Relaxed structures from a DFT study of B2 adsorbed on Al-terminated Al3Ta(110)

They can include metastable forms and reference structures, such as a clean host or a free molecule. Learned potentials proposed many of the starting structures, and made any amorphous part.

A slab (Al66B2Ta18), relaxed in rev-vdW-DF2 with the first 48 atoms held:
86
Lattice="10.8783 0 0 -2.7196 12.8247 0 0 0 22.5" pbc="T T F"
Al 1.36 2.138 6
Al 4.079 2.138 6
Al 6.799 2.138 6
Al 9.518 2.138 6
Al -1.36 6.412 6
Al 1.36 6.412 6
Al 4.079 6.412 6
Al 6.799 6.412 6
Al -1.36 10.687 6
Al 1.36 10.687 6
Al 4.079 10.687 6
Al 6.799 10.687 6
Al 0 0 7.36
Ta 2.72 0 7.36
Al 5.439 0 7.36
Ta 8.159 0 7.36
Ta 0 4.275 7.36
Al 2.72 4.275 7.36
Ta 5.439 4.275 7.36
Al 8.159 4.275 7.36
Al 0 8.55 7.36
Ta 2.72 8.55 7.36
Al 5.439 8.55 7.36
Ta 8.159 8.55 7.36
Al 1.36 2.138 8.72
Al 4.079 2.138 8.72
Al 6.799 2.138 8.72
Al 9.518 2.138 8.72
Al -1.36 6.412 8.72
Al 1.36 6.412 8.72
Al 4.079 6.412 8.72
Al 6.799 6.412 8.72
Al -1.36 10.687 8.72
Al 1.36 10.687 8.72
Al 4.079 10.687 8.72
Al 6.799 10.687 8.72
Ta 0 0 10.079
Al 2.72 0 10.079
Ta 5.439 0 10.079
Al 8.159 0 10.079
Al 0 4.275 10.079
Ta 2.72 4.275 10.079
Al 5.439 4.275 10.079
Ta 8.159 4.275 10.079
Ta 0 8.55 10.079
Al 2.72 8.55 10.079
Ta 5.439 8.55 10.079
Al 8.159 8.55 10.079
Al 4.084 2.125 11.43
Al 6.792 2.126 11.43
Al 1.374 2.162 11.422
Al 9.503 2.162 11.422
Al -1.36 6.413 11.424
Al 1.357 6.407 11.417
Al 4.079 6.412 11.412
Al 6.801 6.417 11.417
Al -1.346 10.664 11.422
Al 1.366 10.698 11.429
Al 4.074 10.699 11.43
Al 6.784 10.664 11.422
Al 10.876 0.002 12.538
Ta -0.002 4.234 12.82
Ta 5.439 4.289 12.778
Ta 2.717 8.535 12.778
Ta 8.158 8.591 12.82
Ta 8.187 0.001 12.933
Ta -0.032 12.823 12.933
Al 2.734 4.293 13.004
Al 8.142 4.301 13.006
Al 0.014 8.523 13.005
Al 5.422 8.531 13.003
Al 5.437 -0.001 13.075
Al 1.383 2.166 14.142
Al 4.11 2.183 14.082
Al 6.764 2.187 14.082
Al 9.491 2.169 14.139
Al 1.348 6.397 14.072
Al 4.077 6.412 14.063
Al 6.806 6.426 14.072
Al 9.516 6.412 14.086
Al 1.391 10.637 14.082
Al 4.045 10.641 14.082
Al -1.336 10.654 14.138
Al 6.772 10.657 14.142
B 10.061 0 14.425
B -1.905 12.821 14.425

A slab (Al66B2Ta18), relaxed in rev-vdW-DF2 with the first 48 atoms held:
86
Lattice="10.8783 0 0 -2.7196 12.8247 0 0 0 22.5" pbc="T T F"
Al 1.36 2.138 6
Al 4.079 2.138 6
Al 6.799 2.138 6
Al 9.518 2.138 6
Al -1.36 6.412 6
Al 1.36 6.412 6
Al 4.079 6.412 6
Al 6.799 6.412 6
Al -1.36 10.687 6
Al 1.36 10.687 6
Al 4.079 10.687 6
Al 6.799 10.687 6
Al 0 0 7.36
Ta 2.72 0 7.36
Al 5.439 0 7.36
Ta 8.159 0 7.36
Ta 0 4.275 7.36
Al 2.72 4.275 7.36
Ta 5.439 4.275 7.36
Al 8.159 4.275 7.36
Al 0 8.55 7.36
Ta 2.72 8.55 7.36
Al 5.439 8.55 7.36
Ta 8.159 8.55 7.36
Al 1.36 2.138 8.72
Al 4.079 2.138 8.72
Al 6.799 2.138 8.72
Al 9.518 2.138 8.72
Al -1.36 6.412 8.72
Al 1.36 6.412 8.72
Al 4.079 6.412 8.72
Al 6.799 6.412 8.72
Al -1.36 10.687 8.72
Al 1.36 10.687 8.72
Al 4.079 10.687 8.72
Al 6.799 10.687 8.72
Ta 0 0 10.079
Al 2.72 0 10.079
Ta 5.439 0 10.079
Al 8.159 0 10.079
Al 0 4.275 10.079
Ta 2.72 4.275 10.079
Al 5.439 4.275 10.079
Ta 8.159 4.275 10.079
Ta 0 8.55 10.079
Al 2.72 8.55 10.079
Ta 5.439 8.55 10.079
Al 8.159 8.55 10.079
Al 1.359 2.139 11.416
Al 4.08 2.137 11.415
Al 6.8 2.135 11.416
Al 9.519 2.137 11.417
Al -1.355 6.408 11.408
Al 6.795 6.409 11.408
Al -1.355 10.691 11.408
Al 6.795 10.691 11.408
Al 1.374 6.408 11.454
Al 4.065 6.408 11.454
Al 1.375 10.691 11.454
Al 4.066 10.692 11.454
Ta 2.72 8.549 12.749
Ta 2.717 0.002 12.786
Ta -0.002 4.277 12.785
Ta 5.445 4.272 12.786
Ta 8.16 8.549 12.783
Ta 5.444 12.822 12.785
Al -0.02 8.549 12.937
Al 5.461 8.549 12.937
Al 0.001 0.011 13.011
Al 5.441 0.004 12.969
Al 2.72 4.269 12.968
Al 8.161 4.263 13.011
Al 1.365 2.131 14.062
Al 4.081 2.137 14.063
Al 6.797 2.142 14.062
Al 9.52 2.137 14.059
Al 6.812 6.402 14.056
Al 9.51 6.404 14.057
Al -1.369 10.697 14.056
Al 6.81 10.695 14.057
Al 1.334 6.321 14.184
Al 4.111 6.313 14.186
Al 1.333 10.784 14.185
Al 4.109 10.777 14.185
B 2.732 7.758 14.96
B 2.713 9.339 14.96
